Relaxed crystal structures

NaErSe2 (R-3m), relaxed in r2SCAN+rVV10:
{"group": "R-3m", "cell": {"a": 4.069, "c": 20.545}, "sites": [["Na", "3a", 0, 0, 0], ["Er", "3b", 0, 0, 0.5], ["Se", "6c", 0, 0, 0.2438]]}

LiErSe2 (R-3m), relaxed in r2SCAN+rVV10:
{"group": "R-3m", "cell": {"a": 4.003, "c": 19.294}, "sites": [["Li", "3a", 0, 0, 0], ["Er", "3b", 0, 0, 0.5], ["Se", "6c", 0, 0, 0.2505]]}

ErYN2 (R-3m), relaxed in r2SCAN+rVV10:
{"group": "R-3m", "cell": {"a": 3.429, "c": 16.795}, "sites": [["Y", "3a", 0, 0, 0], ["Er", "3b", 0, 0, 0.5], ["N", "6c", 0, 0, 0.2488]]}

ErTmN2 (R-3m), relaxed in r2SCAN+rVV10:
{"group": "R-3m", "cell": {"a": 3.39, "c": 16.597}, "sites": [["Tm", "3a", 0, 0, 0], ["Er", "3b", 0, 0, 0.5], ["N", "6c", 0, 0, 0.2505]]}

HoErN2 (R-3m), relaxed in r2SCAN+rVV10:
{"group": "R-3m", "cell": {"a": 3.414, "c": 16.718}, "sites": [["Ho", "3a", 0, 0, 0], ["Er", "3b", 0, 0, 0.5], ["N", "6c", 0, 0, 0.2495]]}

AgErSe2 (R-3m), relaxed in r2SCAN+rVV10:
{"group": "R-3m", "cell": {"a": 4.093, "c": 19.308}, "sites": [["Ag", "3a", 0, 0, 0], ["Er", "3b", 0, 0, 0.5], ["Se", "6c", 0, 0, 0.2479]]}

ErTmN2 (R-3m), relaxed in PBEsol:
{"group": "R-3m", "cell": {"a": 3.374, "c": 16.528}, "sites": [["Tm", "3a", 0, 0, 0], ["Er", "3b", 0, 0, 0.5], ["N", "6c", 0, 0, 0.2505]]}
